Relaxed structures: amorphous SiO2/HfO2 with an oxide layer of 75% Cs and 25% B

Each slab has the added oxide between SiO2 below and HfO2 above. Learned potentials melted, quenched and relaxed it. DFT then relaxed only its middle, for up to 12 steps.

A slab (B2Cs6Hf24O102Si24), relaxed in r2SCAN:
158
Lattice="10.5 0 0 0 10.5 0 0 0 30" pbc="T T F"
O 6.974 1.133 5.202
O 1.548 0.157 5.427
O 4.211 0.313 5.383
O 9.504 0.503 5.393
O 8.792 3.213 5.392
Si 8.408 1.641 5.791
O 10.424 8.464 5.92
O 9.564 5.928 6.041
Si 5.689 0.572 6.053
Si 2.854 0.858 6.099
Si 0.152 10.073 6.086
O 3.076 2.492 6.174
Si 8.686 4.574 6.338
O 7.142 5.053 6.319
O 6.045 9.573 6.548
Si 9.586 7.378 6.818
O 4.683 4.481 6.936
O 8.088 7.968 6.917
O 5.433 1.809 7.09
Si 4.251 2.934 7.236
O 8.391 1.663 7.426
Si 5.97 5.375 7.383
O 5.741 6.997 7.462
Si 6.633 8.383 7.46
O 2.651 0.529 7.709
O 0.215 10.229 7.722
O 0.504 2.255 7.764
O 9.149 4.119 7.832
Si 9.465 2.589 8.228
Si 1.196 0.878 8.343
O 10.138 7.206 8.351
O 3.826 2.789 8.775
O 6.43 4.784 8.819
O 6.766 9.087 8.902
O 9.406 2.256 9.808
O 1.251 1.05 9.94
Si 10.335 6.92 9.913
O 2.11 4.215 10.016
Si 3.515 3.457 10.18
O 5.348 0.562 10.342
O 10.282 5.328 10.322
Si 6.248 9.685 10.319
Si 6.246 4.551 10.417
O 1.304 7.428 10.438
O 4.634 4.508 10.657
Si 0.078 1.764 10.82
O 6.889 3.103 10.852
O 9.239 7.66 10.867
O 7.682 10.147 10.913
Si 0.97 4.542 11.098
O 5.401 8.633 11.217
O 3.415 2.256 11.255
O 6.835 5.658 11.425
Si 4.516 1.129 11.639
O 0.501 3.086 11.685
O 10.092 0.554 11.763
Si 1.699 7.17 12.007
Si 8.593 0.051 12.141
O 1.632 5.522 12.233
O 3.727 10.382 12.279
Si 6.977 2.596 12.415
O 3.083 7.837 12.411
Si 9.312 7.71 12.502
Si 4.413 8.867 12.555
O 5.508 1.921 12.695
O 7.977 1.37 12.85
O 0.419 7.703 12.906
O 8.804 9.19 13.024
Si 7.128 5.539 13.069
O 7.481 3.885 13.247
O 8.535 6.48 13.19
O 5.117 8.859 13.927
O 6.042 5.869 14.123
Cs 1.376 0.052 14.391
Cs 3.51 4.37 14.732
Cs 7.472 9.969 15.659
Cs 0.195 6.852 16.194
O 2.141 2.166 16.399
Cs 4.924 7.579 16.488
Cs 6.838 3.527 16.745
O 9.573 1.157 16.819
O 2.226 9.87 17.022
O 5.324 0.546 17.087
O 2.705 5.702 17.118
Hf 0.314 2.569 17.17
Hf 3.477 0.966 17.541
O 9.876 4.293 17.559
B 1.647 9.182 18.044
O 0.341 9.361 18.456
O 4.309 2.422 18.633
O 7.99 7.08 18.671
O 2.343 8.215 18.731
O 7.594 9.741 18.688
O 0.565 1.712 18.893
O 7.7 1.694 18.937
Hf 2.542 5.962 19
O 0.54 6.454 19.049
Hf 9.341 0.324 19.062
Hf 5.966 0.44 19.184
Hf 9.162 5.554 19.221
O 3.937 10.388 19.203
O 7.413 4.448 19.335
O 4.448 7.065 19.308
O 2.128 4.09 19.808
O 4.649 4.917 20.11
B 5.148 6.184 20.111
Hf 7.639 8.222 20.281
Hf 3.954 3.062 20.45
Hf 0.613 8.169 20.42
Hf 7.796 2.961 20.488
Hf 3.71 8.764 20.496
O 5.848 9.385 20.509
O 9.358 9.389 20.502
Hf 0.706 2.853 20.562
O 9.604 4.093 20.59
O 5.838 1.9 20.814
O 9.42 1.558 20.864
O 6.12 6.676 20.923
O 9.285 6.863 20.928
O 1.992 9.547 20.906
O 2.425 1.843 21.013
O 2.37 6.961 20.964
O 0.619 2.838 22.598
O 4.111 2.838 22.595
O 7.622 2.836 22.597
O 0.617 8.087 22.591
O 4.114 8.086 22.59
O 7.623 8.086 22.591
O 0.615 0.31 22.792
O 4.113 0.309 22.789
O 7.619 0.309 22.787
O 0.614 5.557 22.79
O 4.117 5.558 22.79
O 7.615 5.557 22.786
Hf 2.365 1.425 23.081
Hf 5.866 1.423 23.074
Hf 9.367 1.427 23.079
Hf 2.365 6.672 23.072
Hf 5.867 6.673 23.075
Hf 9.366 6.674 23.073
Hf 0.615 4.087 24.183
Hf 4.114 4.087 24.181
Hf 7.615 4.089 24.18
Hf 0.615 9.335 24.178
Hf 4.114 9.334 24.176
Hf 7.618 9.338 24.177
O 5.862 2.792 24.545
O 2.368 8.038 24.547
O 5.867 8.041 24.545
O 9.369 8.041 24.548
O 2.367 2.791 24.557
O 9.37 2.792 24.556
O 2.364 5.234 24.604
O 5.867 5.234 24.607
O 9.362 5.236 24.604
O 2.364 10.48 24.607
O 5.866 10.482 24.599
O 9.365 10.484 24.606

A slab (B2Cs6Hf24O102Si24), relaxed in r2SCAN:
158
Lattice="10.5 0 0 0 10.5 0 0 0 30" pbc="T T F"
O 3.003 5.303 5.185
O 2.218 7.992 5.218
O 0.328 6.162 5.418
O 0.389 10.054 5.455
O 3.007 0.001 5.748
O 3.948 2.685 5.739
Si 1.937 6.441 5.723
O 8.006 0.011 5.876
O 9.13 8.247 5.944
Si 4.059 4.326 6.031
O 5.602 4.932 5.965
Si 1.809 9.397 5.981
O 8.254 5.712 6.183
Si 9.46 9.825 6.239
Si 9.542 6.713 6.296
Si 3.913 1.186 6.457
O 5.473 0.71 6.614
Si 6.841 5.403 6.963
Si 6.946 0.243 7.12
O 2.064 6.485 7.348
O 3.537 4.511 7.512
O 1.465 8.93 7.543
O 9.767 10.467 7.729
O 6.519 6.773 7.786
O 10.076 6.903 7.823
O 3.166 1.264 7.903
O 7.048 4.171 8.018
O 6.835 9.361 7.989
O 7.665 1.368 8.071
Si 1.074 7.456 8.184
Si 9.141 1.09 8.745
Si 6.793 7.977 8.845
O 10.055 2.446 8.981
Si 3.459 4.241 9.059
Si 3.051 0.533 9.321
O 2.109 3.371 9.34
O 4.859 3.561 9.418
O 3.564 9.497 9.394
Si 6.437 3.928 9.557
O 3.333 5.654 9.81
O 1.147 7.34 9.781
O 8.112 7.791 9.783
Si 0.588 3.323 9.898
O 5.614 8.076 9.942
O 1.593 0.541 10.063
O 0.082 4.846 10.121
O 9.007 0.359 10.166
O 4.042 1.367 10.285
O 7.029 2.603 10.353
O 6.621 5.168 10.55
Si 4.37 8.79 10.622
Si 0.582 6.225 10.84
O 0.721 2.612 11.378
Si 3.403 6.094 11.366
Si 8.379 7.617 11.392
O 3.522 7.706 11.443
Si 1.28 1.094 11.565
O 9.845 6.903 11.616
Si 8.991 0.137 11.75
Si 4.249 0.945 11.814
O 4.708 9.888 11.791
O 1.826 5.858 11.866
Si 6.906 2.415 11.969
O 4.627 5.354 12.058
O 8.501 9.127 12.061
O 7.278 6.796 12.203
O 0.066 0.274 12.28
Si 6.334 5.387 12.313
O 2.693 1.059 12.449
O 8.026 1.283 12.411
O 5.421 1.827 12.463
O 7.043 3.854 12.66
O 6.142 5.681 13.983
Cs 1.741 3.744 14.199
Cs 1.892 8.642 14.346
O 3.777 5.824 14.749
B 5.16 5.688 14.932
Cs 7.871 7.74 16.125
O 5.55 5.598 16.283
Cs 7.643 3.078 16.644
O 0.225 3.58 16.846
O 1.133 5.806 16.794
O 3.137 7.777 16.795
O 1.544 0.84 16.947
O 3.078 3.808 16.855
Hf 3.604 5.702 16.859
O 0.256 8.799 16.935
B 0.058 4.929 17.018
Cs 4.672 0.092 17.33
O 9.299 5.443 17.344
Hf 1.785 2.548 17.808
Hf 1.468 7.59 17.896
O 8.716 0.271 17.984
Hf 0.177 10.373 18.238
O 3.153 6.18 18.86
O 7.442 7.163 18.949
O 3.303 1.981 19.028
O 0.423 1.762 19.184
O 6.986 2.154 19.333
Hf 8.938 5.785 19.345
O 0.061 6.967 19.324
O 1.489 9.095 19.306
Hf 8.061 0.507 19.844
O 10.077 4.248 19.838
O 6.752 9.592 20.246
O 9.757 9.868 20.232
O 7.503 4.988 20.541
O 4.824 4.229 20.649
Cs 3.848 9.654 20.716
O 2.144 4.173 20.821
Hf 3.4 5.778 20.759
Hf 6.962 7.688 20.751
Hf 3.504 2.631 20.87
Hf 0.18 2.798 20.923
Hf 6.673 3.283 20.921
Hf 0.213 8.209 20.87
O 8.789 1.896 21.328
O 5.163 6.936 21.318
O 8.904 7.18 21.317
O 1.889 7.063 21.42
O 1.821 1.631 21.495
O 5.26 1.761 21.48
O 0.041 3.027 23.075
O 3.543 3.025 23.078
O 7.04 3.025 23.074
O 0.05 8.273 23.059
O 3.543 8.272 23.061
O 7.047 8.276 23.06
O 0.046 0.499 23.263
O 3.545 0.497 23.265
O 7.043 0.499 23.269
O 0.045 5.745 23.259
O 3.547 5.743 23.261
O 7.045 5.746 23.253
Hf 1.796 6.86 23.541
Hf 5.295 6.862 23.54
Hf 8.796 6.863 23.539
Hf 1.795 1.613 23.557
Hf 5.294 1.614 23.561
Hf 8.796 1.614 23.558
Hf 0.047 9.522 24.646
Hf 3.545 9.521 24.649
Hf 0.043 4.279 24.657
Hf 3.545 4.278 24.659
Hf 7.044 4.281 24.654
Hf 7.045 9.523 24.651
O 1.79 2.98 25.032
O 5.296 2.983 25.035
O 8.793 2.985 25.03
O 1.795 8.224 25.017
O 5.298 8.229 25.012
O 8.798 8.23 25.012
O 1.795 0.166 25.078
O 5.292 0.17 25.084
O 8.798 0.171 25.079
O 1.795 5.423 25.075
O 5.296 5.427 25.075
O 8.792 5.429 25.073

A slab (B2Cs6Hf24O102Si24), relaxed in r2SCAN:
158
Lattice="10.5 0 0 0 10.5 0 0 0 30" pbc="T T F"
O 5.545 3.432 5.332
O 0.218 3.483 5.327
O 7.656 1.917 5.401
O 2.867 2.865 5.366
O 0.972 0.906 5.464
O 0.403 8.743 5.521
O 8.999 10.304 5.521
O 10.279 6.094 5.638
O 8.203 4.44 5.737
Si 1.363 2.436 5.854
Si 7.058 3.302 5.949
Si 0.024 10.211 6.042
Si 9.795 4.607 6.088
O 2.228 7.192 6.05
Si 4.264 2.882 6.212
Si 7.805 0.562 6.266
Si 0.621 7.326 6.261
O 6.435 10.212 6.262
O 4.045 9.175 6.511
O 4.459 1.349 6.74
Si 5.028 10.358 7.044
Si 3.308 7.849 7.059
O 4.31 6.599 7.349
O 1.403 2.57 7.476
O 6.815 3.069 7.52
O 4.238 3.925 7.469
O 10.083 4.404 7.699
O 0.079 10.281 7.68
O 8.265 0.832 7.811
O 0.199 7.421 7.846
O 2.075 5.135 7.881
Si 3.682 5.298 8.103
Si 1.043 3.939 8.276
O 2.537 8.238 8.448
O 5.268 10.115 8.623
Si 9.358 0.05 8.732
Si 6.522 3.068 9.132
Si 1.111 7.837 9.118
O 8.638 9.201 9.155
O 4.05 5.542 9.649
O 7.09 4.486 9.69
O 4.997 2.842 9.783
O 0.879 3.486 9.796
O 9.923 1.101 9.852
O 7.703 6.982 10.044
O 7.054 1.8 10.073
O 1.232 6.533 10.103
O 0.577 8.983 10.114
Si 5.272 9.541 10.148
O 4.483 8.125 10.435
Si 8.098 8.49 10.484
Si 0.177 2.292 10.653
Si 7.238 5.639 10.795
Si 5.595 1.78 10.937
Si 4.356 6.554 10.864
O 6.716 9.265 10.854
O 4.756 0.347 10.954
O 5.772 6.007 11.526
O 1.398 1.75 11.568
O 9.597 3.022 11.622
Si 1.432 6.361 11.698
O 9.148 8.561 11.681
Si 0.336 9.004 11.779
O 8.36 5.301 11.919
O 3.093 6.338 11.916
O 2.029 9.652 12.042
O 0.658 5.038 12.231
O 5.694 2.219 12.445
Si 9.634 4.404 12.512
O 0.771 7.572 12.53
Si 1.452 0.532 12.666
O 10.411 10.364 12.72
Cs 3.48 3.646 13.213
Cs 8.121 1.402 13.738
Cs 4.556 10.19 13.928
O 2.038 1.025 14.043
O 9.385 4.168 14.05
Cs 7.369 6.078 14.81
Cs 0.822 9.005 15.507
Cs 0.96 3.027 15.766
O 8.74 0.221 16.541
O 4.032 1.223 16.594
O 3.963 3.715 16.557
O 8.578 8.236 16.555
B 8.276 9.509 16.931
B 4.363 2.483 16.962
O 5.053 2.526 18.232
O 2.394 9.397 18.233
O 7.565 9.565 18.17
O 7.718 2.567 18.331
O 7.665 5.859 18.295
O 10.146 5.931 18.335
O 2.417 6.063 18.258
O 10.206 2.529 18.378
O 4.902 6.073 18.381
O 4.886 9.383 18.394
O 2.529 2.468 18.45
O 10.09 9.44 18.466
Hf 3.587 0.594 18.588
Hf 8.897 0.844 18.62
Hf 3.597 4.355 18.592
Hf 8.881 7.601 18.592
Hf 8.854 4.226 18.816
Hf 3.604 7.726 18.793
Hf 1.094 2.461 19.882
Hf 6.287 2.484 19.855
Hf 1.021 5.994 19.856
Hf 6.273 5.974 19.853
Hf 0.989 9.463 19.87
Hf 6.266 9.496 19.852
O 7.396 7.75 19.984
O 2.143 0.652 20.077
O 7.415 0.729 20.051
O 2.137 4.291 20.07
O 4.879 0.756 20.246
O 4.874 4.213 20.249
O 7.41 4.225 20.226
O 2.164 7.731 20.19
O 10.136 0.764 20.308
O 10.119 7.662 20.307
O 10.136 4.25 20.359
O 4.895 7.73 20.37
O 0.78 2.482 21.993
O 6.029 2.481 21.991
O 0.781 5.983 21.994
O 6.031 5.983 21.993
O 0.781 9.482 21.993
O 6.031 9.481 21.994
O 3.502 2.48 22.188
O 8.753 2.479 22.187
O 3.502 5.978 22.188
O 8.753 5.979 22.189
O 3.503 9.477 22.189
O 8.752 9.479 22.189
Hf 4.616 0.729 22.476
Hf 9.866 0.729 22.476
Hf 4.616 4.228 22.476
Hf 9.868 4.228 22.477
Hf 4.617 7.729 22.478
Hf 9.867 7.73 22.477
Hf 2.03 2.478 23.577
Hf 7.28 2.477 23.577
Hf 2.03 5.977 23.579
Hf 7.281 5.977 23.578
Hf 2.031 9.476 23.578
Hf 7.28 9.477 23.577
O 5.984 0.733 23.949
O 5.985 4.231 23.949
O 0.735 0.731 23.95
O 3.176 0.727 23.999
O 8.426 0.727 23.999
O 0.734 4.231 23.951
O 3.176 4.227 24.002
O 8.426 4.227 24.001
O 0.734 7.733 23.953
O 3.175 7.725 24.001
O 5.984 7.731 23.952
O 8.425 7.727 24

A slab (B2Cs6Hf24O102Si24), relaxed in r2SCAN:
158
Lattice="10.5 0 0 0 10.5 0 0 0 30" pbc="T T F"
O 1.528 5.65 5.259
O 10.086 7.745 5.359
O 7.409 8.107 5.447
O 4.692 8.739 5.4
O 2.846 0.21 5.508
O 0.362 1.265 5.534
O 2.357 2.89 5.461
O 3.949 4.829 5.884
Si 0.961 7.053 5.941
O 2.122 8.178 5.879
O 8.904 10.155 5.928
Si 1.901 1.433 6.022
Si 2.369 4.428 6.014
Si 8.849 8.543 6.08
Si 3.306 9.261 6.107
O 8.444 2.309 6.16
O 6.804 4.389 6.173
Si 5.981 8.136 6.21
Si 9.491 1.085 6.38
Si 5.364 5.053 6.654
O 5.612 6.641 6.694
Si 8.04 3.655 6.983
O 9.398 4.539 7.235
O 1.598 4.3 7.47
O 0.579 6.617 7.458
O 6.166 9.104 7.518
O 1.927 1.31 7.655
O 8.875 8.168 7.654
O 3.611 9.394 7.706
O 9.86 1.13 7.967
Si 0.256 5.11 7.973
O 5.057 4.369 8.085
O 7.438 3.297 8.46
Si 4.966 9.235 8.597
Si 0.757 1.27 8.772
Si 9.908 8.755 9.089
Si 6.17 4.016 9.213
O 4.996 7.721 9.194
O 0.546 10.022 9.162
O 10.151 5.109 9.455
O 0.911 2.412 9.87
O 6.479 5.473 9.852
O 0.234 7.56 9.912
O 5.064 10.227 9.877
O 8.706 9.242 10.072
Si 5.693 6.813 10.32
O 5.73 3.019 10.398
Si 0.304 6.055 10.607
O 1.623 5.087 10.838
O 3.2 2.97 10.933
Si 1.641 3.425 11.104
O 6.871 7.615 11.084
O 4.429 6.516 11.278
Si 7.872 8.829 11.394
Si 5.333 10.23 11.515
Si 4.646 2.794 11.604
Cs 8.656 2.511 11.795
O 6.942 10.122 11.78
O 9.917 6.108 11.936
Cs 1.693 0.011 11.983
O 4.841 1.201 12.042
O 4.603 8.971 12.264
O 0.949 2.972 12.418
Si 4.054 7.4 12.596
O 8.868 8.443 12.601
O 4.902 3.837 12.802
O 2.485 7.571 12.893
Si 9.442 7.022 13.214
O 4.747 6.474 13.732
O 8.256 6.263 13.972
Si 5.011 4.894 14.103
O 8.636 3.879 14.212
O 0.205 7.308 14.155
B 7.857 4.926 14.26
Si 1.717 8.004 14.365
O 1.575 9.559 14.444
O 6.511 4.812 14.628
Cs 0.832 4.513 14.97
O 3.942 4.332 15.17
O 2.529 7.215 15.508
Cs 6.85 2.107 16.138
Cs 1.836 1.133 16.375
B 3.868 4.225 16.615
O 2.631 3.98 17.115
O 4.783 9.136 17.091
O 5.053 4.318 17.261
Hf 3.309 7.84 17.298
Cs 8.981 9.126 17.549
O 1.77 8.91 17.618
O 6.915 0.581 18.649
O 3.14 6.223 18.593
O 0.087 3.167 18.692
O 7.342 3.185 18.767
O 0.407 0.384 18.941
O 0.14 5.705 18.903
Hf 5.338 9.924 18.931
O 3.565 0.717 18.954
O 7.359 5.7 18.977
Hf 1.837 4.335 19.062
Hf 5.689 4.355 19.227
Hf 8.986 4.307 19.323
O 3.78 8.584 19.44
Hf 2.015 9.822 19.438
O 3.759 3.735 19.473
O 6.376 8.392 19.573
O 9.068 8.012 20.142
Hf 7.266 1.595 20.393
Hf 0.099 1.674 20.433
O 1.794 2.886 20.535
Hf 0.105 6.899 20.53
Hf 3.468 6.908 20.477
Hf 7.352 7.036 20.471
Hf 3.717 1.993 20.56
O 1.654 8.156 20.565
O 5.655 2.913 20.679
O 8.941 2.918 20.717
O 5.328 5.873 20.751
O 5.403 0.379 20.895
O 1.938 5.58 20.901
O 8.895 0.44 20.976
O 8.984 5.552 21.003
O 1.954 0.474 21.07
O 0.162 1.555 22.612
O 3.663 1.553 22.614
O 7.165 1.556 22.613
O 0.165 6.803 22.612
O 3.664 6.804 22.609
O 7.164 6.806 22.611
O 0.168 4.277 22.808
O 3.666 4.277 22.809
O 7.166 4.279 22.807
O 0.17 9.528 22.81
O 3.666 9.527 22.809
O 7.166 9.529 22.808
Hf 1.919 0.142 23.099
Hf 5.416 0.143 23.098
Hf 8.918 0.142 23.096
Hf 1.917 5.392 23.096
Hf 5.416 5.392 23.095
Hf 8.917 5.392 23.094
Hf 0.167 2.805 24.197
Hf 3.666 2.807 24.198
Hf 7.167 2.807 24.197
Hf 0.168 8.056 24.196
Hf 3.666 8.054 24.196
Hf 7.165 8.056 24.196
O 1.914 1.514 24.569
O 5.416 1.514 24.569
O 8.917 1.51 24.569
O 1.917 3.955 24.626
O 5.417 3.954 24.623
O 8.917 3.951 24.619
O 1.918 6.763 24.566
O 5.415 6.763 24.566
O 8.915 6.76 24.566
O 1.917 9.204 24.628
O 5.416 9.203 24.624
O 8.917 9.2 24.619

A slab (B2Cs6Hf24O102Si24), relaxed in r2SCAN:
158
Lattice="10.5 0 0 0 10.5 0 0 0 30" pbc="T T F"
O 2.196 9.582 5.191
O 3.457 1.497 5.33
O 4.907 9.695 5.349
O 2.229 6.995 5.476
O 3.56 4.339 5.573
O 10.252 8.343 5.706
Si 3.481 10.419 5.761
Si 1.383 8.343 5.91
O 7.583 8.795 5.961
Si 2.72 5.62 6.24
Si 3.714 2.834 6.26
Si 6.082 9.27 6.426
O 9.355 0.16 6.546
O 10.402 2.577 6.471
O 1.267 4.969 6.56
Si 9.071 9.065 6.617
O 5.261 2.635 6.78
O 6.335 0.138 7.241
Si 0.986 3.529 7.234
Si 9.438 1.567 7.327
O 5.471 8.047 7.29
O 2.467 2.821 7.357
O 3.37 10.364 7.401
O 7.912 2.169 7.48
O 3.667 6.087 7.486
O 1.453 8.596 7.516
Si 6.341 1.71 7.596
O 9.073 8.654 8.206
Si 4.519 7.212 8.299
Si 2.511 9.425 8.419
O 0.241 3.894 8.608
O 10.253 1.353 8.721
O 9.43 6.233 8.946
O 3.45 8.221 9.009
O 5.943 1.68 9.171
O 1.79 10.413 9.479
Si 9.825 4.792 9.58
O 5.485 6.86 9.557
Si 9.294 7.842 9.624
Si 0.2 0.18 9.823
O 6.028 9.547 9.87
O 10.125 9.222 10.126
O 8.455 4.095 10.151
O 7.852 7.734 10.341
Si 6.23 0.593 10.359
Si 6.296 8.036 10.42
O 7.768 0.76 10.876
O 0.292 4.879 10.928
Cs 2.626 2.415 11.008
O 10.419 0.972 11.218
O 10.107 7.307 11.406
O 5.12 0.93 11.457
Si 8.056 3.944 11.743
Si 8.944 1.126 11.94
O 5.804 7.891 11.942
Cs 3.68 5.915 11.995
O 6.499 3.897 12.058
Si 10.16 5.815 12.101
O 2.156 8.329 12.104
O 8.856 2.681 12.357
O 8.744 5.213 12.549
Si 0.769 7.912 12.614
Si 4.987 0.942 13.119
O 8.841 0.217 13.242
B 5.814 3.406 13.254
O 0.682 6.287 13.255
O 3.531 1.336 13.545
Si 5.933 8.413 13.488
O 6.122 2.057 13.552
O 5.427 9.941 13.559
O 0.017 8.796 13.716
O 4.97 4.153 13.897
O 7.403 8.275 14.087
O 4.865 7.495 14.354
Si 9.801 10.088 14.391
O 0.351 0.663 14.991
Cs 2.424 3.473 15.139
Cs 2.957 9.602 15.444
B 5.141 6.708 15.514
O 6.433 6.449 15.817
O 9.081 9.679 15.785
Cs 8.999 4.781 15.911
Hf 7.456 8.238 16.112
O 4.081 6.438 16.358
O 6.384 10.063 16.387
Cs 5.913 2.674 16.875
Hf 10.33 0.586 17.012
O 8.868 7.362 17.162
O 1.528 1.577 17.33
O 9.11 2.018 17.4
O 5.884 8.118 17.794
Si 6.191 9.715 17.942
Hf 4.174 6.957 18.329
O 0.094 9.698 18.512
O 7.742 9.633 18.583
O 7.783 4.309 18.688
O 3.519 8.729 18.748
O 3.714 3.348 18.796
O 0.468 4.018 18.794
O 5.435 0.225 18.939
Hf 1.925 2.512 19.035
Hf 9.222 8.012 18.995
Hf 9.085 2.892 19.244
O 5.394 5.911 19.524
O 2.759 5.963 19.497
O 0.202 6.976 19.702
O 0.146 1.661 19.938
O 2.555 0.856 19.996
O 7.779 1.698 20.116
O 7.89 7.066 20.052
Hf 4.029 4.564 20.336
Hf 7.271 5.254 20.34
Hf 3.902 9.9 20.274
Hf 0.701 5.252 20.369
Hf 0.665 10.302 20.413
Hf 7.394 10.371 20.484
O 9.243 9.438 20.822
O 2.162 3.804 20.937
O 9.284 4.282 20.869
O 5.81 3.888 21.006
O 2.169 9.062 20.993
O 5.734 9.27 20.986
O 0.486 5.162 22.59
O 3.986 5.16 22.591
O 7.488 5.162 22.59
O 0.486 10.41 22.572
O 3.983 10.409 22.572
O 7.485 10.41 22.574
O 0.488 2.639 22.781
O 3.991 2.636 22.78
O 7.49 2.638 22.782
O 0.487 7.883 22.773
O 3.988 7.884 22.775
O 7.487 7.883 22.773
Hf 2.24 3.753 23.076
Hf 5.739 3.752 23.077
Hf 9.238 3.754 23.076
Hf 2.237 9.001 23.056
Hf 5.738 9.001 23.056
Hf 9.238 8.999 23.057
Hf 0.488 1.164 24.16
Hf 3.989 1.162 24.159
Hf 7.489 1.164 24.161
Hf 0.487 6.42 24.169
Hf 3.987 6.421 24.17
Hf 7.487 6.42 24.171
O 2.235 5.128 24.545
O 5.737 5.129 24.545
O 9.236 5.128 24.546
O 2.239 10.375 24.525
O 5.736 10.375 24.523
O 9.24 10.373 24.524
O 2.239 2.314 24.596
O 5.74 2.313 24.599
O 9.239 2.313 24.598
O 2.236 7.57 24.59
O 5.737 7.571 24.592
O 9.237 7.569 24.591

A slab (B2Cs6Hf24O102Si24), relaxed in r2SCAN:
158
Lattice="10.5 0 0 0 10.5 0 0 0 30" pbc="T T F"
O 2.8 1.732 5.176
O 3.78 4.45 5.269
O 2.109 9.531 5.409
O 5.702 6.305 5.524
O 2.849 6.98 5.601
Si 4.111 5.93 5.92
Si 3.501 2.99 5.958
O 8.087 7.658 5.995
Si 2.239 0.499 6.107
O 0.204 7.961 6.307
Si 1.842 8.138 6.25
O 4.866 2.257 6.449
O 8.111 5.045 6.397
Si 7.133 6.383 6.396
O 0.777 1.049 6.534
O 9.102 10.183 6.512
O 8.94 2.442 6.822
Si 9.228 8.556 6.764
Si 9.775 1.052 7.121
O 2.535 3.349 7.223
O 3.264 0.193 7.388
Si 8.142 3.76 7.422
O 4.159 5.885 7.544
O 6.579 3.515 7.7
O 2.259 8.384 7.819
Si 5.511 2.351 7.923
O 6.653 6.576 7.939
O 4.837 8.443 7.953
Si 3.508 9.333 8.282
Si 5.133 6.892 8.387
O 8.918 8.432 8.355
O 6.283 1.079 8.569
O 9.939 0.973 8.741
Si 2.794 3.078 8.792
O 8.663 4.085 8.933
O 4.367 2.756 8.992
O 1.869 1.875 9.282
O 2.425 4.289 9.823
Si 8.294 8.695 9.846
O 3.49 9.726 9.816
Si 0.451 1.417 9.874
O 4.759 6.585 9.917
Si 6.852 0.872 10.11
O 8.028 10.312 10.079
O 6.988 7.945 10.25
Si 8.75 3.355 10.419
O 2.176 6.812 10.55
O 7.451 2.347 10.574
O 10.173 2.601 10.636
O 0.812 0.14 10.761
O 9.558 8.334 10.845
O 5.584 0.316 11.079
Si 2.181 5.238 11.091
Si 3.731 6.994 11.068
Si 4.251 9.903 11.215
O 8.852 4.476 11.635
O 4.299 8.341 11.807
O 3.58 5.607 12
O 1.007 4.725 12.052
Si 1.502 10.247 12.143
O 3.111 0.09 12.177
Si 10.152 8.165 12.306
O 1.232 8.651 12.377
Cs 6.84 6.58 12.472
Si 10.022 5 12.711
O 9.948 6.635 12.781
O 8.514 1.111 13.213
O 0.734 0.545 13.309
O 9.428 9.091 13.435
Si 9.649 0.223 13.771
O 9.784 4.487 14.199
Cs 6.778 2.703 14.527
Cs 3.12 0.182 15.162
Cs 3.795 5.818 15.185
O 9.83 0.205 15.405
O 3.915 2.958 16.181
Cs 7.261 8.835 16.18
Hf 9.839 4.469 16.333
O 4.299 8.456 16.338
O 9.078 2.597 16.421
Cs 0.767 7.953 16.356
O 1.096 1.918 16.516
O 1.315 4.781 16.46
Si 10.091 1.334 16.56
O 8.659 5.944 16.732
O 5.447 1.118 16.844
B 4.464 2.003 17.014
Hf 2.257 3.308 17.449
B 4.009 8.394 17.629
O 9.827 0.469 17.906
O 3.702 1.84 18.201
O 3.737 7.194 18.288
O 9.928 4.503 18.498
O 3.839 9.492 18.524
O 9.884 7.663 18.627
O 3.585 4.506 18.663
O 6.729 7.164 18.701
O 6.744 4.666 18.836
Hf 8.531 6.104 18.892
O 6.886 9.854 18.884
O 6.889 1.851 19
Hf 5.196 0.64 19.106
Hf 5.102 5.922 19.189
Hf 8.472 0.648 19.302
O 1.547 2.733 19.297
Hf 3.301 3.408 20.344
Hf 6.877 3.363 20.33
Hf 10.409 3.649 20.275
O 1.669 7.282 20.336
O 8.94 2.235 20.382
Hf 10.487 8.3 20.429
Hf 6.816 8.436 20.373
Hf 3.207 8.508 20.361
O 4.939 2.171 20.469
O 8.512 7.322 20.639
O 5.013 7.361 20.612
O 8.596 4.73 20.741
O 1.563 9.779 20.746
O 5.064 4.67 20.827
O 5.087 9.943 20.804
O 8.713 9.876 20.79
O 1.625 4.564 20.933
O 3.347 3.494 22.473
O 6.847 3.493 22.475
O 10.346 3.495 22.476
O 3.347 8.743 22.474
O 6.846 8.744 22.474
O 10.345 8.745 22.473
O 3.347 0.77 22.669
O 6.847 0.771 22.671
O 10.346 0.771 22.67
O 3.347 6.021 22.671
O 6.848 6.02 22.671
O 10.348 6.023 22.667
Hf 1.596 4.909 22.959
Hf 5.097 4.908 22.959
Hf 8.597 4.908 22.958
Hf 1.596 10.158 22.956
Hf 5.097 10.158 22.958
Hf 8.595 10.159 22.958
Hf 3.347 2.244 24.057
Hf 6.847 2.245 24.059
Hf 10.347 2.244 24.059
Hf 3.347 7.494 24.058
Hf 6.848 7.493 24.058
Hf 10.347 7.493 24.056
O 1.6 3.539 24.431
O 5.093 3.539 24.431
O 8.593 3.54 24.433
O 1.595 8.789 24.429
O 5.096 8.788 24.431
O 8.595 8.789 24.431
O 1.596 1.098 24.481
O 5.097 1.098 24.482
O 8.597 1.1 24.483
O 1.596 6.348 24.483
O 5.098 6.348 24.483
O 8.599 6.348 24.483
